Relaxed structures from a DFT study of one Re atom on free-standing graphene with a divacancy whose 4 rim atoms each carry one H

They can include metastable forms and reference structures, such as a clean host or a free molecule. Learned potentials proposed many of the starting structures, and made any amorphous part.

A slab (C70H4Re, net moment 3 μB), relaxed in r2SCAN+rVV10:
75
Lattice="14.7285 0 0 -7.3642 12.7552 0 0 0 14" pbc="T T F"
H 1.075 0.371 5.158
Re 0.202 0.224 6.568
C 3.033 8.116 6.741
C 5.489 8.108 6.734
C 4.259 8.813 6.714
C 4.268 5.994 6.786
C 6.729 5.998 6.828
C 3.04 6.703 6.776
C 5.495 6.697 6.767
C 7.949 8.129 6.843
C 1.811 8.836 6.797
C 6.717 8.811 6.774
C 4.255 10.227 6.773
C 6.707 10.219 6.78
C 1.818 10.257 6.843
C 5.479 10.902 6.849
C 7.897 11 6.794
C 5.503 3.877 6.913
C 4.276 4.581 6.873
C 6.733 4.584 6.888
C 1.812 6.004 6.863
C 9.181 6.005 6.946
C 0.585 6.714 6.894
C 7.955 6.712 6.861
C 0.583 8.133 6.855
C -0.643 8.844 6.917
C 9.161 8.874 6.947
C -0.639 10.261 6.943
C 0.589 10.965 6.913
C 3.047 10.957 6.857
C 6.737 0.336 6.992
C 9.202 0.337 6.99
C 6.74 1.753 6.991
C 9.2 1.751 7.033
C 5.504 2.462 7.003
C 7.965 2.459 6.987
C 3.05 3.878 6.977
C 7.96 3.879 6.957
C 1.819 4.595 6.975
C 9.185 4.589 6.991
C -3.099 6.016 7.019
C -0.641 6.009 7
C -1.874 6.725 6.99
C 10.402 6.729 6.979
C -1.875 8.14 6.958
C -4.333 8.152 6.982
C -3.106 8.854 6.989
C -5.588 10.301 7
C -3.107 10.275 7.046
C -1.871 10.972 7.022
C -1.861 12.384 7.042
C 0.604 12.386 6.956
C 3.082 12.386 6.981
C 4.282 1.767 7.128
C 3.063 2.479 7.145
C 10.427 2.458 7.126
C 10.416 3.879 7.084
C -0.632 4.605 7.143
C 11.631 4.596 7.095
C 4.273 0.333 7.176
C 11.673 0.32 7.152
C -1.869 3.884 7.223
C 0.601 3.91 7.159
C -4.336 10.991 7.152
C 5.556 12.303 7.16
C 11.66 1.751 7.27
C -4.296 12.39 7.349
C 12.858 2.495 7.421
C 1.844 1.8 7.468
C 0.63 2.531 7.5
C 1.866 0.371 7.815
C -0.602 1.838 7.793
H 6.15 12.387 8.105
H 1.591 0.101 8.842
H -0.634 1.346 8.769

A slab (C70H4Re, net moment 3 μB), relaxed in r2SCAN+rVV10:
75
Lattice="14.7285 0 0 -7.3642 12.7552 0 0 0 14" pbc="T T F"
H 1.035 0.018 5.326
H -0.5 0.899 5.322
Re 0.14 0.243 6.693
C 6.716 10.202 6.878
C 5.476 10.918 6.877
C 7.902 10.961 6.899
C 5.54 12.325 6.896
C 5.491 8.097 7
C 4.264 8.805 6.999
C 6.72 8.802 6.969
C 4.261 10.222 6.967
C 11.706 0.303 7.125
C 4.274 5.986 7.135
C 6.734 5.984 7.107
C 3.045 6.696 7.136
C 5.499 6.687 7.073
C 7.96 6.695 7.104
C 3.04 8.107 7.073
C 7.955 8.115 7.054
C 1.813 8.825 7.107
C 9.163 8.851 7.128
C 1.816 10.242 7.102
C -5.592 10.291 7.13
C 3.048 10.948 7.05
C 3.082 12.362 7.122
C 6.748 0.324 7.249
C 9.212 0.318 7.187
C 9.205 1.736 7.21
C 7.976 2.443 7.215
C 5.51 3.865 7.228
C 7.969 3.863 7.197
C 4.282 4.573 7.225
C 6.739 4.571 7.17
C 9.191 4.572 7.21
C 1.817 5.996 7.226
C 9.185 5.992 7.174
C 0.59 6.705 7.23
C 10.405 6.717 7.202
C -4.333 8.138 7.193
C -1.874 8.13 7.22
C 0.587 8.123 7.172
C -3.101 8.841 7.215
C -0.64 8.834 7.2
C -0.638 10.247 7.211
C 0.595 10.952 7.172
C 0.612 12.37 7.198
C 6.747 1.738 7.252
C 11.672 1.735 7.32
C 5.515 2.449 7.298
C 10.436 2.443 7.26
C 3.058 3.873 7.338
C 10.422 3.863 7.27
C 1.824 4.585 7.338
C 11.638 4.586 7.303
C -3.095 6.007 7.252
C -0.638 6.001 7.301
C -1.87 6.713 7.256
C -3.105 10.261 7.265
C -4.335 10.976 7.325
C -1.867 10.958 7.272
C -1.849 12.373 7.302
C 4.296 0.324 7.435
C 4.292 1.75 7.423
C -1.869 3.883 7.435
C -0.633 4.593 7.425
C 3.071 2.471 7.475
C 0.603 3.896 7.476
C 12.852 2.475 7.55
C -4.284 12.369 7.553
C 1.855 1.784 7.75
C 0.615 2.499 7.75
C 1.886 0.35 7.889
C -0.642 1.809 7.887
H 13.988 1.037 8.676
H -6.097 12.635 8.678
